Relaxed crystal structures

Co5Ir3 (C2/c), relaxed in r2SCAN:
{"group": "C2/c", "cell": {"a": 9.819, "b": 9.059, "c": 4.908, "beta": 116.07}, "sites": [["Co", "4e", 0, 0.0421, 0.25], ["Co", "8f", 0.1269, 0.29, 0.4979], ["Co", "8f", 0.2471, 0.0426, 0.7382], ["Ir", "4e", 0, 0.5409, 0.25], ["Ir", "8f", 0.1256, 0.2034, 0.0057]]}

IrZn3 (Pm-3m), relaxed in r2SCAN:
{"group": "Pm-3m", "cell": {"a": 3.788}, "sites": [["Ir", "1a", 0, 0, 0], ["Zn", "3c", 0, 0.5, 0.5]]}

Ir (Pm-3m), no spin, relaxed in r2SCAN:
{"group": "Pm-3m", "cell": {"a": 7.659}, "sites": [["Ir", "1b", 0.5, 0.5, 0.5], ["Ir", "3c", 0, 0.5, 0.5], ["Ir", "3d", 0.5, 0, 0], ["Ir", "12i", 0, 0.2486, 0.2486], ["Ir", "12j", 0.5, 0.25, 0.25]]}

Hf5Ir3 (P6122), relaxed in r2SCAN:
{"group": "P6_122", "cell": {"a": 7.881, "c": 16.922}, "sites": [["Hf", "6a", 0.2497, 0, 0], ["Hf", "6b", 0.3793, 0.7586, 0.25], ["Hf", "6b", 0.6564, 0.3128, 0.25], ["Hf", "12c", 0.0105, 0.2374, 0.9922], ["Ir", "6a", 0.6209, 0, 0], ["Ir", "12c", 0.0273, 0.4193, 0.1906]]}

Hf20Ir11 (Amm2), no spin, relaxed in r2SCAN:
{"group": "Amm2", "cell": {"a": 11.076, "b": 13.415, "c": 8.064}, "sites": [["Hf", "2a", 0, 0, 0], ["Hf", "2b", 0.5, 0, 0.0068], ["Hf", "4c", 0.2404, 0, 0.4729], ["Hf", "4d", 0, 0.1205, 0.3623], ["Hf", "4e", 0.5, 0.127, 0.3441], ["Hf", "8f", 0.1267, 0.1711, 0.7364], ["Hf", "8f", 0.2514, 0.1226, 0.1179], ["Hf", "8f", 0.376, 0.1508, 0.7388], ["Ir", "2a", 0, 0, 0.6388], ["Ir", "4c", 0.2353, 0, 0.8429], ["Ir", "4d", 0, 0.2001, 0.0397], ["Ir", "4e", 0.5, 0.204, 0.039], ["Ir", "8f", 0.2602, 0.1988, 0.4381]]}

Sc20Ir11 (Amm2), no spin, relaxed in r2SCAN:
{"group": "Amm2", "cell": {"a": 11.519, "b": 13.529, "c": 7.831}, "sites": [["Sc", "2a", 0, 0, 0], ["Sc", "2b", 0.5, 0, 0.0134], ["Sc", "4c", 0.2324, 0, 0.5129], ["Sc", "4d", 0, 0.1297, 0.3884], ["Sc", "4e", 0.5, 0.1338, 0.3775], ["Sc", "8f", 0.1256, 0.1716, 0.7527], ["Sc", "8f", 0.2523, 0.1301, 0.128], ["Sc", "8f", 0.3738, 0.1586, 0.763], ["Ir", "2a", 0, 0, 0.6484], ["Ir", "4c", 0.2339, 0, 0.8648], ["Ir", "4d", 0, 0.1942, 0.0609], ["Ir", "4e", 0.5, 0.1982, 0.0583], ["Ir", "8f", 0.2637, 0.1937, 0.4547]]}
